Relaxed structures: P-1 In4Sn3O12(001) on R-3c Al2O3(0001)

2 cells of In4Sn3O12(001) on 4 of Al2O3(0001), with [110] along [10-10]; the film is strained by +2.3% and −0.1% in the plane and −0.9% along its normal. The learned potential PET-MAD placed the film on the substrate, for up to three pairs of terminations. DFT then relaxed up to 6 Å on each side of the interface, with the rest of the substrate held and the rest of the film rigid, and the same atoms of each slab alone.

The strained slab of P-1 In4Sn3O12(001) alone (32 In, 96 O and 24 Sn atoms), relaxed in r2SCAN+rVV10:
152
Lattice="0 8.2256 0 -9.4981 0 0 0 0 38.4" pbc="T T F"
O -0.998 1.716 7.634
O -5.747 5.83 7.634
O -4.764 0.44 7.914
O -0.015 4.553 7.914
In -2.848 1.181 8.028
In -7.597 5.294 8.028
O -4.218 3.026 8.414
O -8.967 7.139 8.414
Sn -5.841 1.873 8.823
Sn -1.092 5.986 8.823
O -7.419 3.09 8.931
O -2.67 7.202 8.931
In -0.23 2.736 9.218
In -4.979 6.849 9.218
O -6.567 0.253 9.812
O -1.818 4.365 9.812
O -2.572 1.661 10.109
O -7.321 5.774 10.109
Sn -3.546 3.436 10.307
Sn -8.295 7.548 10.307
O -9.289 1.059 10.656
O -4.539 5.172 10.656
O -5.38 2.503 10.789
O -0.631 6.616 10.789
In -7.033 3.948 11.07
In -2.284 8.061 11.07
O -9.156 3.569 11.26
O -4.407 7.681 11.26
In -5.812 0.81 12.104
In -1.063 4.923 12.104
O -2.878 3.707 12.237
O -7.627 7.82 12.237
Sn -9.186 1.819 12.578
Sn -4.437 5.931 12.578
O -1.641 1 12.717
O -7.232 2.387 12.744
O -6.39 5.113 12.718
O -2.484 6.5 12.744
O -4.641 1.881 13.677
O -0.731 3.265 13.737
O -9.39 5.994 13.677
O -5.48 7.378 13.737
Sn -2.692 2.444 13.83
Sn -7.441 6.557 13.83
O -9.067 0.625 14.266
O -4.318 4.737 14.266
In -6.053 3.418 14.354
In -1.304 7.531 14.354
O -2.726 0.679 15.103
O -7.475 4.791 15.103
In -4.929 0.344 15.4
In -0.18 4.457 15.4
O -6.519 1.823 15.685
O -2.561 3.272 15.747
O -1.77 5.936 15.685
O -7.31 7.385 15.747
Sn -8.301 0.932 16.174
Sn -3.552 5.045 16.174
O -9.404 2.637 16.545
O -4.655 6.75 16.545
O -5.28 4.044 16.783
O -0.531 8.157 16.783
In -2.103 1.509 16.985
In -6.852 5.622 16.985
O -4.323 1.232 17.292
O -9.072 5.344 17.292
O -7.498 1.284 18.054
Sn -5.745 2.468 18.081
O -2.749 5.396 18.054
Sn -0.996 6.581 18.081
In -9.131 3.397 18.577
In -4.382 7.51 18.577
O -1.622 2.494 18.749
O -6.371 6.606 18.749
O -7.107 3.97 18.751
O -2.358 8.082 18.751
O -5.457 0.921 19.638
O -4.721 3.563 19.643
O -0.708 5.034 19.638
O -9.47 7.676 19.643
In -7.442 0.016 19.815
In -2.693 4.129 19.815
Sn -1.333 0.951 20.309
O -9.079 2.134 20.34
Sn -6.082 5.064 20.309
O -4.33 6.247 20.34
O -2.756 2.183 21.105
O -7.505 6.296 21.105
In -4.974 1.909 21.402
In -0.225 6.021 21.402
O -6.546 3.491 21.615
O -1.796 7.604 21.615
O -7.177 0.776 21.847
O -2.428 4.889 21.847
Sn -8.275 2.484 22.22
Sn -3.526 6.597 22.22
O -4.513 0.147 22.644
O -9.262 4.26 22.644
O -0.555 1.596 22.718
O -5.304 5.709 22.718
In -2.145 3.072 22.994
In -6.894 7.185 22.994
O -4.348 2.735 23.284
O -9.097 6.847 23.284
In -5.772 4.105 24.036
In -1.023 8.218 24.036
O -7.517 2.796 24.131
O -2.768 6.909 24.131
Sn -4.382 0.97 24.564
Sn -9.131 5.083 24.564
O -6.345 0.149 24.66
O -2.433 1.531 24.715
O -1.596 4.262 24.66
O -7.182 5.644 24.715
O -9.34 1.024 25.644
O -4.591 5.136 25.644
O -5.43 2.408 25.705
O -0.681 6.52 25.705
Sn -7.386 1.597 25.819
Sn -2.637 5.709 25.819
O -8.951 3.816 26.165
O -4.202 7.929 26.165
In -1.262 2.602 26.286
In -6.011 6.715 26.286
O -2.664 3.959 27.139
O -7.413 8.072 27.139
In -4.786 3.587 27.333
In -0.036 7.7 27.333
O -1.688 0.919 27.611
O -6.437 5.032 27.611
O -7.289 2.358 27.75
O -2.54 6.47 27.75
Sn -8.275 4.102 28.091
Sn -3.526 8.215 28.091
O -4.516 1.757 28.301
O -9.265 5.87 28.301
O -0.51 3.179 28.6
O -5.259 7.291 28.6
In -6.829 0.691 29.182
In -2.08 4.804 29.182
O -9.146 0.329 29.462
O -4.397 4.442 29.462
Sn -1.223 1.554 29.59
Sn -5.972 5.667 29.59
O -2.851 0.4 29.992
O -7.6 4.513 29.992
In -4.224 2.255 30.375
In -8.973 6.368 30.375
O -2.306 2.99 30.502
O -7.056 7.103 30.502
O -6.073 1.712 30.781
O -1.324 5.824 30.781
